Relaxed structures from a DFT study of an interstitial O2 molecule in amorphous In-Ga-Zn oxide (In:Ga:Zn = 1:3:2)

They can include metastable forms and reference structures, such as a clean host or a free molecule. Learned potentials proposed many of the starting structures, and made any amorphous part.

A periodic cell (Ga36In12O98Zn24, net moment 2 μB), relaxed in r2SCAN:
170
Lattice="12.7676 0 0 0 12.7676 0 0 0 12.7676" pbc="T T T"
O 8.811 6.374 0.128
O 11.341 0.29 0.319
O 3.554 4.392 0.324
Ga 7.229 7.343 0.415
Ga 8.95 3.887 0.476
In 12.403 4.324 0.561
O 5.713 6.254 0.568
O 4.296 9.024 0.702
O 7.249 9.334 0.742
O 0.485 8.449 0.935
Zn 9.455 0.248 0.972
Ga 2.385 9.118 1.048
O 6.593 0.818 1.111
Ga 11.752 9.471 1.104
Ga 8.852 10.178 1.064
Ga 12.566 1.344 1.185
O 11.595 6.295 1.236
O 9.018 2.09 1.293
O 10.04 8.792 1.315
O 6.713 3.818 1.405
O 2.533 7.221 1.391
Zn 2.449 12.245 1.551
Ga 5.438 12.301 1.599
O 1.242 5.144 1.664
Zn 4.394 6.997 1.894
Zn 5.668 9.541 1.898
Ga 7.311 2.207 2.009
Ga 0.562 6.89 2.001
O 2.587 2.544 2.063
O 11.935 2.857 2.061
In 9.644 6.648 2.15
O 0.818 0.333 2.321
O 9.437 4.489 2.253
O 2.26 10.463 2.327
O 7.541 7.023 2.366
O 9.042 11.471 2.406
Ga 2.721 4.298 2.492
O 4.033 0.077 2.637
Zn 6.34 5.243 2.607
O 11.879 10.241 2.769
O 5.937 11.12 2.937
O 4.264 5.267 2.986
Ga 10.586 3.387 3.203
O 5.29 8.211 3.257
Zn 2.062 1.53 3.618
In 0.784 11.296 3.609
O 0.262 7.562 3.743
O 7.123 1.992 3.826
Zn 10.403 11.306 3.793
Zn 11.362 8.546 3.91
Zn 7.592 11.054 3.895
O 9.985 7.175 4.13
Ga 6.902 7.608 4.078
O 10.157 1.87 4.215
O 1.905 4.68 4.188
Ga 4.139 11.989 4.309
O 11.43 4.394 4.55
O 6.671 5.771 4.484
O 2.992 7.656 4.521
O 7.79 9.188 4.501
O 2.289 12.499 4.648
Zn 3.487 5.797 4.687
O 11.935 12.165 4.714
Zn 5.43 1.82 4.767
Ga 4.41 8.743 4.825
Ga 8.508 1.389 4.854
O 3.592 2.341 4.974
Ga 0.431 4.007 4.972
O 8.681 12.258 4.983
O 0.719 2.146 5.109
Ga 1.358 8.166 5.112
O 10.664 9.83 5.195
O 3.806 10.387 5.213
Zn 9.922 5.648 5.354
O 1.019 9.998 5.438
O 5.501 12.722 5.369
In 11.664 1.221 5.605
O 8.684 4.227 5.849
O 5.731 7.963 5.816
Ga 6.947 4.769 5.978
In 9.107 8.764 6.039
Zn 2.341 1.162 6.308
O 5.816 3.264 6.274
O 11.787 6.855 6.292
Ga 3.907 3.43 6.471
In 11.948 10.924 6.524
Ga 2.372 11.021 6.484
O 3.524 5.238 6.555
O 8.446 1.55 6.705
O 0.556 4.607 6.769
O 9.275 6.919 6.849
O 1.471 7.512 6.83
Ga 8.807 12.202 6.872
O 3.383 12.449 7.065
O 10.623 12.562 7.153
O 11.354 2.335 7.322
Ga 1.92 5.797 7.31
O 0.814 12.159 7.271
Ga 5.226 12.337 7.257
Zn 9.382 3.241 7.388
O 11.916 6.933 7.5
Ga 5.801 7.399 7.527
O 8.88 10.304 7.5
Zn 6.777 2.004 7.638
O 6.427 5.657 7.551
O 2.879 2.551 7.696
O 7.175 12.162 7.699
O 5.272 10.512 7.881
Ga 12.18 3.838 7.966
O 11.826 9.507 7.995
O 2.394 9.97 8.092
O 10.488 4.604 8.322
Zn 0.843 8.766 8.3
O 5.361 1.076 8.428
O 7.028 8.465 8.432
Ga 7.094 10.379 8.363
O 4.299 7.636 8.562
Zn 10.923 0.912 8.795
In 9.943 6.597 8.812
Ga 4.03 9.482 8.793
O 7.636 3.295 8.887
Zn 10.281 9.976 9.044
O 1.874 5.739 9.119
Ga 1.236 12.208 9.068
Ga 6.852 4.954 9.245
In 3.763 1.767 9.475
O 12.639 3.702 9.732
Zn 3.753 6.065 9.743
O 8.136 6.116 9.831
O 2.865 12.608 9.8
O 12.716 0.772 9.88
O 9.539 8.408 9.891
O 10.178 11.841 9.904
O 10.023 2.179 9.997
Ga 7.761 7.955 10.064
O 0.692 8.097 10.147
O 5.316 4.94 10.229
O 7.45 10.564 10.213
O 0.415 11.001 10.165
Ga 0.529 6.25 10.32
Ga 8.28 2.423 10.449
Zn 10.777 3.983 10.354
O 11.387 6.167 10.373
Ga 0.653 2.333 10.648
O 4.44 9.834 10.57
O 2.415 2.686 10.688
O 7.632 0.738 10.819
Ga 8.547 11.914 10.786
Ga 0.585 9.509 11.274
In 11.735 12.065 11.326
O 3.247 6.842 11.412
O 6.574 8.049 11.446
In 3.408 11.464 11.47
O 4.896 2.27 11.631
Zn 4.524 8.151 11.727
Zn 6.281 10.115 11.732
O 7.779 3.616 11.768
O 0.843 5.45 11.916
Zn 6.086 0.832 11.963
Zn 10.554 6.37 12.097
O 2.067 10.03 12.21
O 11.818 10.125 12.167
O 10.547 4.225 12.28
In 5.609 4.296 12.283
O 0.504 2.422 12.538
O 8.979 11.519 12.534
O 5.343 11.719 12.532
O 2.727 0.262 12.657
In 2.961 2.345 12.721
Ga 2.456 5.861 12.736

A periodic cell (Ga36In12O98Zn24, net moment 2 μB), relaxed in HSE06:
170
Lattice="12.7676 0 0 0 12.7676 0 0 0 12.7676" pbc="T T T"
O 8.841 6.473 0.113
O 11.339 0.314 0.298
O 3.507 4.433 0.352
Ga 7.238 7.36 0.42
Ga 9.045 3.81 0.473
In 12.436 4.337 0.555
O 5.717 6.281 0.563
O 4.296 9.056 0.701
O 7.255 9.34 0.761
O 0.489 8.459 0.941
Zn 9.45 0.23 0.993
Ga 2.389 9.136 1.05
Ga 11.762 9.48 1.13
Ga 8.861 10.174 1.07
O 6.73 0.726 1.176
Ga 12.58 1.355 1.153
O 11.597 6.305 1.222
O 9.04 2.081 1.33
O 2.539 7.245 1.39
O 10.057 8.812 1.367
O 6.658 3.796 1.467
Zn 2.458 12.274 1.55
Ga 5.475 12.291 1.613
O 1.23 5.178 1.669
Zn 4.396 6.996 1.903
Zn 5.671 9.527 1.911
Ga 7.317 2.209 2.022
O 2.58 2.555 2.024
O 11.934 2.861 2.023
Ga 0.55 6.907 2.005
In 9.641 6.643 2.125
O 9.46 4.484 2.221
O 0.811 0.34 2.301
O 2.251 10.485 2.318
Ga 2.739 4.313 2.431
O 7.537 7.008 2.374
O 9.047 11.457 2.416
O 4.059 0.079 2.617
Zn 6.354 5.237 2.651
O 11.898 10.256 2.783
O 4.265 5.278 2.986
O 5.925 11.104 2.961
Ga 10.603 3.382 3.187
O 5.294 8.208 3.276
Zn 2.046 1.557 3.574
In 0.789 11.312 3.606
O 0.262 7.583 3.744
O 7.137 2.007 3.842
Zn 10.413 11.301 3.795
Zn 11.339 8.539 3.902
Zn 7.598 11.042 3.9
O 9.983 7.148 4.098
Ga 6.909 7.607 4.086
O 10.153 1.885 4.224
O 1.904 4.65 4.151
Ga 4.139 11.983 4.285
O 11.431 4.387 4.531
O 6.694 5.782 4.519
O 2.991 7.678 4.538
O 7.798 9.175 4.527
O 2.297 12.517 4.612
Zn 3.432 5.809 4.659
O 11.941 12.172 4.718
Zn 5.436 1.823 4.756
Ga 4.415 8.749 4.84
Ga 8.509 1.396 4.869
O 3.598 2.344 4.923
Ga 0.429 4.009 4.951
O 8.673 12.268 4.988
O 0.693 2.145 5.07
Ga 1.358 8.189 5.111
O 10.654 9.825 5.192
O 3.804 10.397 5.216
Zn 9.864 5.645 5.327
O 1.03 10.016 5.431
O 5.482 12.724 5.355
In 11.653 1.225 5.592
O 5.726 7.974 5.835
O 8.657 4.237 5.897
Ga 6.922 4.774 6.014
In 9.109 8.78 6.067
Zn 2.318 1.139 6.206
O 11.808 6.87 6.25
O 5.783 3.272 6.284
Ga 3.871 3.436 6.408
O 3.495 5.233 6.53
In 11.941 10.924 6.508
Ga 2.375 11.014 6.505
O 8.433 1.555 6.718
O 0.555 4.606 6.752
O 1.448 7.513 6.824
O 9.302 6.944 6.859
Ga 8.801 12.206 6.871
O 3.375 12.465 7.062
O 10.616 12.558 7.148
Ga 5.23 12.318 7.223
O 11.369 2.322 7.31
Ga 1.91 5.803 7.304
O 0.807 12.122 7.273
Zn 9.391 3.233 7.406
O 11.919 6.865 7.432
Ga 5.799 7.414 7.543
O 8.868 10.314 7.506
O 2.791 2.542 7.584
O 6.401 5.663 7.582
Zn 6.756 2.026 7.654
O 7.163 12.157 7.681
O 5.267 10.514 7.887
Ga 12.197 3.819 7.953
O 11.813 9.503 7.956
O 2.399 9.955 8.093
O 10.515 4.6 8.314
Zn 0.826 8.78 8.307
O 5.336 1.057 8.406
Ga 7.088 10.389 8.374
O 7.021 8.478 8.45
O 4.304 7.647 8.579
Zn 10.932 0.908 8.795
In 9.924 6.575 8.813
Ga 4.031 9.488 8.811
O 7.594 3.298 8.924
Zn 10.286 9.972 9.034
O 1.871 5.742 9.111
Ga 1.167 12.138 9.075
In 3.598 1.599 9.245
Ga 6.823 4.96 9.279
O 12.675 3.65 9.71
Zn 3.756 6.07 9.762
O 8.126 6.117 9.827
O 2.813 12.495 9.779
O 12.717 0.742 9.896
O 9.541 8.395 9.872
O 10.169 11.844 9.913
O 10.008 2.201 9.957
Ga 7.766 7.953 10.07
O 0.673 8.102 10.155
O 7.447 10.592 10.214
O 0.331 10.955 10.16
Zn 10.823 3.972 10.342
O 5.323 4.965 10.297
Ga 0.532 6.262 10.314
O 11.394 6.153 10.351
Ga 8.282 2.438 10.465
Ga 0.694 2.299 10.644
O 2.484 2.553 10.641
O 4.444 9.849 10.582
O 7.644 0.753 10.846
Ga 8.547 11.925 10.798
Ga 0.57 9.5 11.298
In 11.704 12.046 11.34
O 3.233 6.876 11.409
O 6.589 8.078 11.453
In 3.417 11.456 11.495
Zn 4.538 8.153 11.743
Zn 6.282 10.131 11.732
O 7.835 3.606 11.82
O 4.979 2.332 11.927
O 0.847 5.466 11.907
Zn 6.134 0.86 12.037
Zn 10.579 6.376 12.091
O 2.06 10.03 12.204
O 11.818 10.128 12.2
O 10.597 4.225 12.27
In 5.611 4.319 12.36
O 0.533 2.435 12.517
O 9.001 11.505 12.534
O 5.349 11.739 12.548
O 2.718 0.256 12.635
In 3.012 2.338 12.71
Ga 2.446 5.904 12.734

A periodic cell (Ga36In12O98Zn24, charge -1, net moment 1 μB), relaxed in r2SCAN:
170
Lattice="12.7676 0 0 0 12.7676 0 0 0 12.7676" pbc="T T T"
O 8.805 6.347 0.152
O 11.335 0.293 0.316
O 3.559 4.386 0.314
Ga 7.235 7.34 0.421
Ga 8.943 3.899 0.481
In 12.397 4.323 0.553
O 5.707 6.266 0.559
O 4.298 9.013 0.702
O 7.25 9.328 0.74
O 0.48 8.438 0.917
Zn 9.457 0.251 0.971
Ga 2.384 9.105 1.039
O 6.531 0.855 1.103
Ga 11.749 9.461 1.101
Ga 8.852 10.178 1.058
Ga 12.559 1.345 1.184
O 11.588 6.286 1.241
O 8.995 2.085 1.273
O 10.034 8.786 1.294
O 6.712 3.835 1.407
O 2.53 7.21 1.377
Zn 2.439 12.233 1.542
Ga 5.425 12.296 1.589
O 1.24 5.133 1.663
Zn 4.391 6.997 1.897
Zn 5.67 9.536 1.898
Ga 7.299 2.215 2
Ga 0.558 6.881 1.989
O 2.594 2.539 2.058
O 11.924 2.855 2.054
In 9.642 6.638 2.179
O 0.812 0.323 2.309
O 9.435 4.48 2.263
O 2.25 10.451 2.316
O 7.535 7.023 2.375
O 9.05 11.473 2.399
Ga 2.72 4.295 2.493
O 4.02 0.051 2.637
Zn 6.339 5.247 2.622
O 11.878 10.234 2.765
O 5.96 11.122 2.91
O 4.263 5.267 2.982
Ga 10.597 3.405 3.222
O 5.283 8.213 3.26
Zn 2.063 1.52 3.609
In 0.785 11.277 3.613
O 0.263 7.562 3.716
O 7.128 1.988 3.817
Zn 10.408 11.303 3.787
Zn 11.374 8.536 3.942
Zn 7.593 11.056 3.893
O 9.981 7.198 4.14
Ga 6.894 7.615 4.093
O 10.162 1.871 4.209
O 1.92 4.67 4.189
Ga 4.115 11.993 4.324
O 6.643 5.782 4.495
O 2.963 7.649 4.481
O 7.781 9.198 4.5
O 11.466 4.385 4.55
O 2.275 12.502 4.633
Zn 3.49 5.801 4.694
O 11.938 12.171 4.706
Ga 8.513 1.391 4.847
Zn 5.443 1.821 4.774
Ga 4.377 8.728 4.821
O 3.604 2.334 4.975
Ga 0.452 3.998 4.982
O 8.679 12.262 4.977
O 0.734 2.131 5.105
Ga 1.319 8.113 5.132
O 10.661 9.847 5.195
O 3.79 10.38 5.211
O 1.007 9.976 5.442
O 5.497 12.715 5.361
Zn 10.063 5.738 5.487
In 11.668 1.228 5.604
O 8.735 4.269 5.84
O 5.71 7.975 5.821
Ga 6.998 4.794 5.984
In 9.114 8.764 6.031
Zn 2.333 1.157 6.313
O 5.839 3.278 6.26
O 11.815 6.766 6.313
Ga 3.925 3.433 6.467
In 11.947 10.942 6.522
Ga 2.361 10.986 6.505
O 3.519 5.232 6.556
O 8.437 1.56 6.695
O 0.596 4.554 6.783
O 1.576 7.522 6.841
O 9.11 6.946 6.873
Ga 8.799 12.199 6.867
O 3.379 12.431 7.042
O 10.61 12.578 7.146
O 11.361 2.339 7.318
Ga 1.905 5.792 7.32
O 0.821 12.18 7.264
Ga 5.22 12.332 7.254
Zn 9.38 3.246 7.366
Ga 5.809 7.401 7.529
O 8.865 10.312 7.498
Zn 6.768 2.018 7.632
O 6.414 5.652 7.555
O 11.917 6.954 7.617
O 2.904 2.542 7.692
O 7.162 12.161 7.685
O 5.255 10.513 7.891
Ga 12.157 3.864 7.962
O 11.831 9.609 8.041
O 2.357 9.962 8.119
O 10.459 4.585 8.334
Zn 0.76 8.678 8.262
O 5.358 1.074 8.418
Ga 7.081 10.38 8.367
O 7.003 8.475 8.463
O 4.3 7.631 8.56
In 10.033 6.646 8.741
Zn 10.919 0.93 8.792
Ga 4.006 9.47 8.791
O 7.628 3.29 8.89
Zn 10.256 9.997 9.048
O 1.879 5.726 9.131
Ga 1.244 12.2 9.06
Ga 6.884 4.97 9.245
In 3.771 1.772 9.482
O 12.625 3.715 9.731
Zn 3.758 6.066 9.732
O 8.198 6.102 9.81
O 2.877 12.608 9.791
O 12.715 0.779 9.867
O 9.554 8.42 9.895
O 10.173 11.866 9.91
O 10.025 2.177 10.021
Ga 7.793 7.918 10.05
O 5.34 4.962 10.228
O 0.684 8.089 10.153
O 7.441 10.599 10.209
O 0.448 11.03 10.207
Zn 10.752 4.012 10.345
Ga 0.513 6.239 10.313
O 11.381 6.153 10.4
Ga 8.28 2.434 10.452
Ga 0.639 2.342 10.636
O 4.441 9.819 10.57
O 2.403 2.685 10.681
O 7.622 0.753 10.822
Ga 8.543 11.935 10.788
Ga 0.583 9.505 11.268
In 11.74 12.073 11.322
O 3.265 6.835 11.41
O 6.606 8.04 11.439
In 3.407 11.452 11.459
O 4.885 2.273 11.599
Zn 4.552 8.133 11.729
Zn 6.291 10.104 11.718
O 7.77 3.626 11.77
Zn 6.066 0.83 11.949
O 0.848 5.443 11.913
Zn 10.535 6.369 12.099
O 2.071 10.019 12.207
O 11.818 10.131 12.168
O 10.54 4.213 12.284
In 5.612 4.306 12.274
O 0.503 2.416 12.534
O 8.962 11.527 12.535
O 5.345 11.71 12.523
O 2.748 0.256 12.655
In 2.953 2.343 12.711
Ga 2.461 5.856 12.724

A periodic cell (Ga36In12O98Zn24, charge -1, net moment 1 μB), relaxed in HSE06:
170
Lattice="12.7676 0 0 0 12.7676 0 0 0 12.7676" pbc="T T T"
O 8.835 6.435 0.131
O 11.34 0.305 0.3
O 3.538 4.395 0.313
Ga 7.239 7.346 0.41
Ga 9.03 3.808 0.469
In 12.419 4.33 0.548
O 5.717 6.268 0.551
O 4.298 9.004 0.719
O 7.264 9.322 0.738
O 0.481 8.444 0.925
Zn 9.468 0.225 0.989
Ga 2.384 9.113 1.049
O 6.578 0.809 1.121
Ga 11.763 9.475 1.12
Ga 8.861 10.169 1.057
Ga 12.564 1.353 1.168
O 11.593 6.282 1.234
O 8.989 2.06 1.295
O 10.057 8.804 1.322
O 6.598 3.787 1.44
O 2.523 7.217 1.371
Zn 2.443 12.26 1.557
Ga 5.444 12.278 1.599
O 1.237 5.145 1.658
Zn 4.389 7.005 1.886
Zn 5.689 9.515 1.9
Ga 7.28 2.211 2
O 2.6 2.543 2.042
O 11.907 2.859 2.024
Ga 0.554 6.887 1.988
In 9.637 6.629 2.149
O 9.435 4.465 2.224
O 0.802 0.335 2.304
O 2.23 10.466 2.309
O 7.532 7.006 2.371
O 9.07 11.457 2.402
Ga 2.726 4.302 2.463
O 4.04 0.029 2.642
Zn 6.328 5.245 2.622
O 11.899 10.242 2.781
O 5.988 11.102 2.897
O 4.247 5.283 2.974
Ga 10.6 3.405 3.211
O 5.291 8.206 3.27
Zn 2.048 1.548 3.604
In 0.79 11.292 3.618
O 0.272 7.572 3.716
O 7.13 1.986 3.819
Zn 10.425 11.286 3.792
Zn 11.365 8.519 3.942
Zn 7.612 11.038 3.886
O 9.985 7.172 4.1
Ga 6.902 7.604 4.088
O 10.155 1.883 4.214
O 1.908 4.652 4.164
Ga 4.096 12.007 4.342
O 11.461 4.381 4.533
O 6.644 5.781 4.502
O 2.97 7.665 4.504
O 7.794 9.178 4.508
O 2.268 12.526 4.62
Zn 3.45 5.804 4.678
O 11.942 12.177 4.718
Ga 8.509 1.388 4.846
Zn 5.443 1.828 4.776
Ga 4.391 8.735 4.824
O 3.599 2.335 4.972
Ga 0.443 4.003 4.973
O 8.676 12.265 4.978
O 0.709 2.139 5.093
Ga 1.326 8.134 5.127
O 10.666 9.835 5.205
O 3.785 10.383 5.205
O 1.016 9.991 5.442
O 5.482 12.724 5.363
Zn 10.038 5.749 5.473
In 11.656 1.235 5.591
O 5.715 7.985 5.828
O 8.717 4.286 5.861
Ga 6.98 4.8 5.994
In 9.111 8.784 6.046
Zn 2.333 1.141 6.296
O 5.821 3.286 6.268
O 11.793 6.763 6.324
Ga 3.906 3.432 6.457
O 3.487 5.221 6.543
Ga 2.363 10.969 6.526
In 11.948 10.954 6.519
O 8.424 1.564 6.69
O 0.587 4.553 6.775
O 1.542 7.518 6.831
O 9.113 6.971 6.871
Ga 8.795 12.205 6.862
O 3.381 12.417 7.031
O 10.604 12.58 7.143
Ga 5.221 12.326 7.249
O 11.358 2.335 7.304
Ga 1.887 5.796 7.315
O 0.829 12.163 7.278
Zn 9.382 3.244 7.361
Ga 5.816 7.414 7.532
O 8.86 10.322 7.497
Zn 6.757 2.03 7.64
O 6.402 5.659 7.564
O 11.888 6.954 7.604
O 2.898 2.523 7.677
O 7.159 12.16 7.675
O 5.259 10.517 7.902
Ga 12.157 3.854 7.952
O 11.841 9.641 8.038
O 2.37 9.942 8.122
O 10.467 4.583 8.324
Zn 0.754 8.685 8.268
O 5.349 1.066 8.417
Ga 7.084 10.389 8.374
O 7.003 8.486 8.469
O 4.315 7.639 8.568
In 10.021 6.633 8.733
Zn 10.925 0.932 8.793
Ga 4.017 9.472 8.804
O 7.6 3.292 8.915
Zn 10.258 9.995 9.041
O 1.871 5.739 9.125
Ga 1.227 12.189 9.073
Ga 6.867 4.975 9.253
In 3.74 1.728 9.442
O 12.636 3.683 9.711
Zn 3.759 6.071 9.738
O 8.189 6.104 9.796
O 2.868 12.581 9.792
O 12.716 0.769 9.878
O 9.553 8.409 9.871
O 10.176 11.867 9.926
O 10.009 2.192 9.998
Ga 7.795 7.916 10.049
O 0.669 8.1 10.163
O 7.448 10.615 10.208
O 0.443 11.03 10.228
Zn 10.772 4.009 10.329
O 5.347 4.967 10.259
Ga 0.514 6.253 10.311
O 11.386 6.144 10.383
Ga 8.274 2.438 10.46
Ga 0.65 2.331 10.637
O 4.439 9.832 10.579
O 2.42 2.638 10.675
O 7.629 0.757 10.837
Ga 8.549 11.942 10.799
Ga 0.588 9.508 11.285
In 11.735 12.064 11.328
O 3.263 6.844 11.409
O 6.608 8.056 11.433
In 3.406 11.454 11.473
O 4.902 2.288 11.655
Zn 4.55 8.14 11.737
Zn 6.292 10.113 11.708
O 7.804 3.605 11.816
O 0.85 5.454 11.906
Zn 6.077 0.836 11.978
Zn 10.558 6.379 12.092
O 2.084 10.013 12.209
O 11.835 10.143 12.191
O 10.578 4.208 12.273
In 5.606 4.302 12.303
O 0.51 2.423 12.525
O 8.971 11.515 12.538
O 5.338 11.709 12.532
O 2.756 0.258 12.655
In 2.977 2.34 12.705
Ga 2.457 5.87 12.718

A periodic cell (Ga36In12O98Zn24, charge -2), relaxed in r2SCAN:
170
Lattice="12.7676 0 0 0 12.7676 0 0 0 12.7676" pbc="T T T"
Ga 2.426 5.827 0.032
In 3.123 2.236 0.069
O 8.737 6.516 0.208
O 11.252 0.303 0.395
O 3.604 4.367 0.356
Ga 7.175 7.439 0.523
O 3.567 0.106 0.587
Ga 8.784 3.899 0.606
O 5.678 6.333 0.59
In 12.237 4.562 0.66
O 4.267 9.107 0.706
O 7.186 9.349 0.914
Zn 9.415 0.25 1
O 0.493 8.428 1.044
Ga 12.516 1.45 1.1
Ga 2.366 9.103 1.094
Ga 11.752 9.447 1.137
O 6.367 0.89 1.164
Ga 8.805 10.189 1.152
O 8.894 2.075 1.3
Zn 1.955 12.087 1.327
O 6.786 3.885 1.431
O 10.023 8.834 1.413
O 2.573 7.247 1.503
O 1.314 5.169 1.63
O 11.667 6.283 1.707
Ga 4.99 12.666 1.772
Zn 5.544 9.717 1.941
Zn 4.418 7.001 1.966
Ga 7.217 2.191 2.062
O 2.504 2.566 2.059
O 11.952 2.933 2.096
In 9.655 6.677 2.196
Ga 0.631 6.9 2.17
O 9.401 4.503 2.343
O 0.74 0.388 2.409
O 2.248 10.484 2.363
Ga 2.713 4.3 2.525
O 7.509 6.997 2.461
O 8.949 11.516 2.47
Zn 6.368 5.247 2.709
O 11.883 10.287 2.779
O 4.268 5.252 3.041
O 5.629 11.313 2.99
O 4.193 0.67 3.256
Ga 10.61 3.44 3.267
O 5.211 8.292 3.311
Zn 2.16 1.416 3.607
In 0.765 11.317 3.693
Zn 10.378 11.345 3.793
O 7.05 2.056 3.883
O 0.318 7.627 3.866
Zn 11.383 8.552 3.938
Zn 7.436 11.197 3.871
Ga 6.852 7.677 4.107
O 10.125 1.907 4.246
O 1.879 4.739 4.181
O 9.989 7.208 4.209
O 7.736 9.304 4.407
Ga 4.208 12.005 4.484
O 11.477 4.381 4.63
O 6.534 5.838 4.578
Zn 5.269 1.781 4.712
Zn 3.495 5.759 4.757
O 11.901 12.189 4.769
O 2.283 12.407 4.796
Ga 8.459 1.471 4.896
O 2.995 7.628 4.91
Ga 4.4 8.758 4.944
Ga 0.481 3.961 5.012
O 8.588 12.328 5.006
O 0.739 2.1 5.163
O 3.509 2.449 5.169
O 10.661 9.893 5.159
Ga 1.302 8.166 5.309
O 3.825 10.402 5.344
Zn 10.068 5.664 5.536
O 0.983 10.006 5.516
In 11.638 1.252 5.64
O 5.534 12.755 5.587
O 8.662 4.252 5.803
O 5.828 8.082 5.88
In 9.084 8.845 5.931
Ga 6.949 4.792 6.015
Zn 2.345 1.248 6.405
O 5.81 3.321 6.372
Ga 2.33 11.101 6.527
In 11.91 10.924 6.574
O 8.43 1.597 6.745
Ga 3.934 3.485 6.651
O 3.504 5.29 6.657
O 0.656 4.495 6.801
O 9.341 7.069 6.825
O 1.001 7.374 6.936
Ga 8.761 12.256 6.892
O 3.343 12.508 7.231
O 10.588 12.558 7.192
O 11.303 2.335 7.378
Zn 9.411 3.312 7.364
Ga 1.855 5.797 7.375
O 0.787 12.133 7.364
Ga 5.212 12.395 7.426
O 8.846 10.328 7.456
O 6.55 5.716 7.618
Ga 5.844 7.416 7.564
Zn 6.763 2.057 7.676
O 10.634 4.894 7.718
O 2.918 2.599 7.885
O 11.683 9.381 7.926
O 7.202 12.222 7.85
Ga 12.146 3.878 7.962
O 2.379 9.89 8.038
O 5.281 10.552 7.976
Zn 0.73 8.808 8.35
Ga 7.123 10.399 8.381
O 4.289 7.618 8.517
O 7.037 8.477 8.502
O 5.39 1.133 8.571
In 10.18 6.75 8.642
Zn 10.968 0.89 8.841
Ga 4.004 9.461 8.787
O 7.709 3.359 8.896
Zn 10.293 10.061 9.08
O 1.885 5.743 9.186
Ga 1.266 12.21 9.164
Ga 6.985 5.028 9.316
In 3.779 1.8 9.637
O 12.645 3.682 9.69
Zn 3.76 6.106 9.769
O 12.754 0.773 9.884
O 8.351 6.154 9.898
O 9.646 8.431 9.914
O 10.023 2.218 9.984
O 0.349 10.88 10.032
O 10.264 11.873 9.994
O 2.873 12.625 10.009
Ga 7.867 8.021 10.087
O 5.41 5.045 10.249
O 11.351 6.085 10.247
O 0.653 8.069 10.163
O 7.621 10.515 10.196
Ga 0.473 6.225 10.337
Ga 8.288 2.469 10.47
O 4.391 9.727 10.561
Ga 0.672 2.323 10.749
Ga 8.614 11.927 10.835
O 7.728 0.77 10.889
O 2.42 2.743 10.887
Zn 11.059 3.57 10.852
Ga 0.584 9.499 11.263
In 11.885 12.077 11.435
Zn 9.855 6.19 11.499
O 3.303 6.778 11.499
O 6.661 8.103 11.475
O 4.938 2.242 11.622
In 3.517 11.399 11.601
Zn 6.358 10.09 11.66
O 7.714 3.671 11.763
Zn 4.528 8.149 11.785
Zn 6.117 0.735 11.954
O 0.773 5.582 11.988
O 2.088 9.948 12.207
O 11.839 10.091 12.198
O 12.442 2.824 12.252
In 5.601 4.362 12.284
O 5.521 11.67 12.252
O 1.179 12.332 12.313
O 10.301 4.439 12.389
O 1.148 1.027 12.489
O 8.916 11.494 12.598
